Relaxed structures from a DFT study of a free-standing (111) film of 5 cation layers cut from polar orthorhombic (Pca21) HfO2; polar axis c, with 1 H2O taken up on each face and 1 × (H⁺ taken off on the positive face and H⁺ added on the negative face) per 45 Å² cell

They can include metastable forms, forms that only their symmetry keeps from distorting, and reference structures, such as a clean host or a free molecule. Many lattices were held, and may come from another functional. Learned potentials proposed many of the starting structures, and made any amorphous part.

A film (4 H, 20 Hf and 42 O atoms), relaxed in r2SCAN+rVV10:
66
Lattice="7.1084 0 0 3.5377 6.319 0 0 0 30.2" pbc="T T F"
H 5.637 5.295 6.985
O 5.637 4.547 7.593
O 0.722 0.339 8.059
O 8.663 5.666 8.073
O 3.618 2.537 8.244
Hf 3.575 4.855 8.726
Hf 5.209 1.275 8.991
Hf 1.811 1.718 9
O 6.846 2.57 8.997
Hf 7.126 4.617 9.103
O 3.323 0.309 9.619
O 9.037 3.718 9.773
O 5.009 4.644 10.083
O 6.307 0.007 10.237
O 4.604 2.037 10.905
O 1.564 1.407 11.003
O 7.196 4.609 11.284
Hf 3.446 0.454 11.755
Hf 8.764 3.349 11.932
Hf 5.316 3.684 11.872
Hf 7.118 0.222 12.054
O 3.322 4.456 12.189
O 6.907 2.284 12.551
O 5.436 5.732 12.745
O 5.115 0.185 12.861
O 2.825 1.99 13.098
O 8.129 4.037 13.871
O 5.118 3.403 13.96
O 7.192 0.291 14.28
Hf 6.976 2.451 14.68
Hf 8.869 5.689 14.794
Hf 5.194 5.331 14.888
O 3.344 0.134 15.032
Hf 3.546 2.235 14.98
O 3.324 4.28 15.499
O 5.406 1.421 15.659
O 1.557 2.157 15.779
O 6.387 4.002 16.041
O 4.579 6.014 16.83
O 8.675 5.43 16.899
O 3.618 2.29 17.208
Hf 3.395 4.442 17.612
Hf 1.756 1.374 17.739
Hf 5.178 1.03 17.832
O 6.88 2.124 17.947
Hf 7.115 4.244 17.907
O 6.84 6.273 18.424
O 8.934 3.425 18.574
O 5.12 4.089 18.678
O 9.953 6.006 18.992
O 4.547 1.668 19.767
O 1.566 1.135 19.853
O 7.179 4.349 20.153
Hf 3.357 0.107 20.567
Hf 5.268 3.431 20.582
Hf 8.656 3.002 20.842
Hf 10.579 6.304 20.837
O 3.294 4.082 20.874
O 6.739 2.045 21.318
O 5.26 5.428 21.428
O 8.659 6.133 21.729
O 2.771 1.597 21.967
H 8.542 5.283 22.285
O 8.395 3.829 22.723
H 3.079 1.807 22.849
H 7.618 3.556 23.215

A film (4 H, 20 Hf and 42 O atoms), relaxed in r2SCAN+rVV10:
66
Lattice="7.1084 0 0 3.5377 6.319 0 0 0 30.4" pbc="T T F"
H 5.638 5.297 7.012
O 5.638 4.549 7.619
O 0.723 0.341 8.09
O 8.663 5.67 8.101
O 3.617 2.538 8.274
Hf 3.573 4.857 8.755
Hf 5.209 1.277 9.021
Hf 1.81 1.721 9.033
O 6.846 2.572 9.025
Hf 7.125 4.619 9.131
O 3.324 0.311 9.652
O 9.037 3.722 9.804
O 5.01 4.643 10.109
O 6.309 0.009 10.267
O 4.608 2.037 10.934
O 1.563 1.413 11.037
O 7.194 4.611 11.314
Hf 3.448 0.459 11.79
Hf 5.315 3.688 11.898
Hf 8.763 3.354 11.966
Hf 7.111 0.224 12.088
O 3.324 4.458 12.217
O 6.907 2.286 12.586
O 5.434 5.737 12.774
O 5.113 0.187 12.9
O 2.832 1.996 13.127
O 8.124 4.044 13.908
O 5.121 3.408 13.988
O 7.189 0.291 14.319
Hf 6.97 2.452 14.709
Hf 5.191 5.331 14.907
Hf 8.867 5.687 14.851
Hf 3.552 2.244 15.01
O 3.336 0.14 15.075
O 3.331 4.281 15.541
O 5.403 1.428 15.698
O 1.559 2.158 15.787
O 6.38 4.006 16.085
O 8.673 5.434 16.939
O 4.59 6.003 16.857
O 3.613 2.302 17.246
Hf 1.759 1.36 17.716
Hf 3.418 4.452 17.673
Hf 5.169 1.043 17.891
O 6.885 2.124 17.973
Hf 7.046 4.252 17.96
O 6.873 6.282 18.474
O 8.912 3.418 18.601
O 5.109 4.137 18.782
O 9.913 6.011 19.026
O 1.569 1.072 19.787
O 4.533 1.73 19.845
O 7.218 4.385 20.311
Hf 3.335 0.138 20.617
Hf 8.683 2.945 20.658
Hf 5.291 3.415 20.856
Hf 10.577 6.29 20.862
O 3.154 4.166 20.963
O 6.89 2.037 21.302
O 5.236 5.477 21.47
O 8.648 6.302 21.879
O 2.663 1.666 21.969
H 3.407 2.127 22.445
H 5.117 0.769 22.457
O 4.831 2.851 22.784
H 4.5 3.519 23.388
